Relaxed structures: GaAs/In0.3125Al0.6875P on Al0.75Ga0.25As(001)

Each layer is strained to the substrate's lattice, and an alloy is one quasirandom cell.

A superlattice of the two layers (Al15As24Ga24In9P24), relaxed in r2SCAN:
96
Lattice="8.0073 0 0 0 8.0073 0 0 0 33.4637" pbc="T T T"
Ga 0.026 4.018 0.738
Ga 0.023 7.993 0.697
Ga 3.98 7.993 0.742
Ga 3.981 4.018 0.752
As 6.015 0 2.103
As 6.01 4.004 2.12
As 1.999 4.021 2.171
As 1.991 7.99 2.153
Ga 1.998 1.999 3.539
Ga 6.009 1.999 3.522
Ga 6.009 6.009 3.522
Ga 1.998 6.01 3.57
As 4.008 1.999 4.935
As 8.003 2.001 4.94
As 4.015 6.008 4.945
As 7.995 6.007 4.951
Ga 4.008 0.002 6.347
Ga 8.003 0.002 6.347
Ga 4.008 4.002 6.346
Ga 8.003 4.002 6.347
As 2 0 7.747
As 6.006 0.001 7.754
As 1.999 4.004 7.751
As 6.007 4.002 7.758
Ga 1.998 1.999 9.157
Ga 6.008 1.999 9.158
Ga 1.998 6.008 9.159
Ga 6.008 6.008 9.16
As 4.005 1.999 10.552
As 8.004 1.992 10.569
As 4.004 6.008 10.557
As 8.005 6.015 10.575
Ga 4.006 0.003 11.96
Ga 8.003 0.004 12.003
Ga 4.006 4 11.95
Ga 8.003 4 11.961
As 2.006 3.995 13.343
As 2.025 0.01 13.382
As 5.98 0.002 13.4
As 5.999 4 13.363
Ga 2.024 5.989 14.745
Ga 2.024 2.02 14.783
Ga 5.979 2.018 14.798
Ga 5.979 5.988 14.788
As 0.005 2.003 16.138
As 0.019 6.004 16.103
As 3.994 2.103 16.238
As 3.977 5.904 16.203
In 0.03 4.02 17.746
In 0.034 7.99 17.744
In 3.972 7.992 17.737
Al 3.976 4.021 17.759
P 5.91 4.1 19.118
P 2.098 4.001 19.236
P 6.006 7.914 19.204
P 2.005 0.004 19.325
Al 5.991 5.99 20.534
Al 2.018 2.017 20.593
In 5.991 2.021 20.571
Al 2.018 5.992 20.578
P 4.027 6.004 21.882
P 7.987 5.99 21.859
P 0.093 2.01 21.982
P 3.91 2.003 22.007
Al 4.01 4.036 23.231
Al 8.002 4.034 23.227
Al 4.009 7.973 23.233
Al 8.002 7.972 23.229
P 2.003 4.115 24.484
P 2.012 7.897 24.507
P 5.993 -0.001 24.575
P 6.005 4.003 24.553
In 2.023 2.017 25.894
Al 5.989 2.016 25.9
Al 2.017 5.991 25.891
Al 5.99 5.99 25.888
P 0.009 6.004 27.137
P 3.994 5.907 27.223
P 7.908 2 27.257
P 4.107 2.099 27.342
In 0.004 4.041 28.72
Al 4.007 4.041 28.706
In 0.005 7.966 28.719
In 4.004 7.97 28.709
P 5.903 4.129 30.114
P 2.108 4.009 30.162
P 6.005 7.89 30.216
P 2.008 0 30.262
Al 2.024 2.025 31.517
In 5.987 2.03 31.525
Al 2.023 5.987 31.521
Al 5.987 5.984 31.563
P 0.013 5.981 32.831
P 0.103 2.024 32.901
P 3.901 2.007 32.946
P 3.992 6.001 32.875
